Relaxed structures: Al0.3125Ga0.6875P/In0.375Al0.0625Ga0.5625As0.125P0.875 on GaP(001)

Each layer is strained to the substrate's lattice, and an alloy is one quasirandom cell.

Bulk In0.375Al0.0625Ga0.5625As0.125P0.875, strained in its (001) plane (1 Al, 2 As, 9 Ga, 6 In and 14 P atoms), relaxed in r2SCAN+rVV10:
32
Lattice="7.6863 0 0 0 7.6863 0 0 0 11.6397" pbc="T T T"
Ga 0.036 0.034 0.694
Ga 3.816 0.031 0.685
Al 0.037 3.81 0.681
Ga 3.811 3.809 0.674
P 5.751 0.003 1.975
P 5.752 3.844 1.973
P 1.946 0.101 2.087
P 1.941 3.735 2.094
Ga 1.97 1.909 3.569
In 5.711 1.918 3.574
In 1.969 5.77 3.572
In 5.7 5.772 3.573
P 0.106 1.895 4.933
P 3.733 1.903 5.147
P 7.677 5.792 5.055
P 3.832 5.783 5.269
In 0.042 3.805 6.512
Ga 3.798 3.811 6.541
In 0.035 0.042 6.605
Ga 3.805 0.034 6.624
P 5.676 0.104 8.032
As 5.683 3.736 8.025
P 2.008 0.003 8.149
As 2 3.849 8.15
Ga 1.946 1.881 9.548
Ga 5.735 1.878 9.54
In 5.751 5.8 9.542
Ga 1.954 5.814 9.558
P 0 1.91 10.891
P 3.84 1.909 10.926
P 0.111 5.775 11.004
P 3.747 5.773 11.034

A superlattice of the two layers (11 Al, 2 As, 28 Ga, 9 In and 46 P atoms), relaxed in r2SCAN:
96
Lattice="7.6863 0 0 0 7.6863 0 0 0 33.8202" pbc="T T T"
Al 0.017 0.016 0.677
Al 3.826 0.015 0.673
Al 0.015 3.825 0.679
Ga 3.822 3.822 0.68
P 5.764 0.021 2.025
P 5.763 3.819 2.029
P 1.923 0.004 2.061
P 1.918 3.837 2.066
Ga 1.923 1.92 3.433
Al 5.762 1.919 3.419
Ga 1.924 5.764 3.419
Ga 5.763 5.763 3.381
P 3.846 1.92 4.786
P 7.682 1.922 4.785
P 3.853 5.765 4.767
P 7.677 5.764 4.766
Ga 3.845 3.848 6.137
Ga 7.684 3.848 6.139
Ga 3.845 7.68 6.138
Ga 7.684 7.68 6.14
P 1.923 3.845 7.499
P 5.763 3.845 7.502
P 1.924 7.684 7.501
P 5.762 7.684 7.504
Al 1.923 1.923 8.866
Ga 5.761 1.923 8.864
Ga 1.924 5.763 8.863
Ga 5.762 5.763 8.865
P 3.844 1.921 10.239
P 7.684 1.921 10.231
P 0 5.766 10.225
P 3.843 5.767 10.233
Ga 3.847 3.85 11.603
Al 7.681 3.848 11.588
Al 3.849 7.683 11.607
Al 7.681 7.682 11.595
P 1.914 3.847 12.953
P 5.772 3.853 12.971
P 1.917 7.685 12.956
P 5.77 7.676 12.976
Ga 1.915 1.925 14.315
Al 5.774 1.923 14.323
Ga 1.915 5.764 14.324
Ga 5.772 5.762 14.365
P 0.005 1.932 15.698
P 3.839 1.928 15.659
P 0.024 5.761 15.732
P 3.822 5.76 15.695
Ga 3.825 0.018 17.023
Ga 3.822 3.827 17.046
Ga 0.022 0.019 17.078
Al 0.023 3.829 17.101
P 5.738 0.003 18.356
P 1.956 0.08 18.442
P 5.74 3.847 18.381
P 1.952 3.759 18.472
Ga 1.976 1.904 19.922
In 5.708 1.912 19.964
In 1.972 5.778 19.967
In 5.692 5.78 19.966
P 0.116 1.892 21.306
P 7.675 5.796 21.444
P 3.725 1.901 21.527
P 3.831 5.787 21.663
In 0.046 3.802 22.894
Ga 3.796 3.809 22.924
In 0.037 0.046 22.993
Ga 3.804 0.038 23.012
P 5.673 0.104 24.42
As 5.682 3.732 24.409
P 2.011 0.004 24.538
As 2.005 3.849 24.54
Ga 1.952 1.879 25.936
Ga 5.727 1.876 25.929
Ga 1.962 5.816 25.949
In 5.742 5.798 25.93
P 3.838 1.905 27.334
P 7.685 1.906 27.261
P 0.111 5.78 27.379
P 3.746 5.778 27.446
Ga 0.036 0.038 28.707
Al 0.037 3.807 28.676
Ga 3.808 3.807 28.724
Ga 3.812 0.034 28.755
P 5.778 0.004 30.017
P 5.779 3.84 29.986
P 1.912 0.109 30.141
P 1.907 3.724 30.118
Ga 1.919 1.924 31.629
In 5.772 1.931 31.601
In 1.914 5.754 31.592
In 5.767 5.756 31.594
P 0.091 1.924 33.108
P 3.758 1.92 33.098
P -0.001 5.76 33.195
P 3.839 5.76 33.183
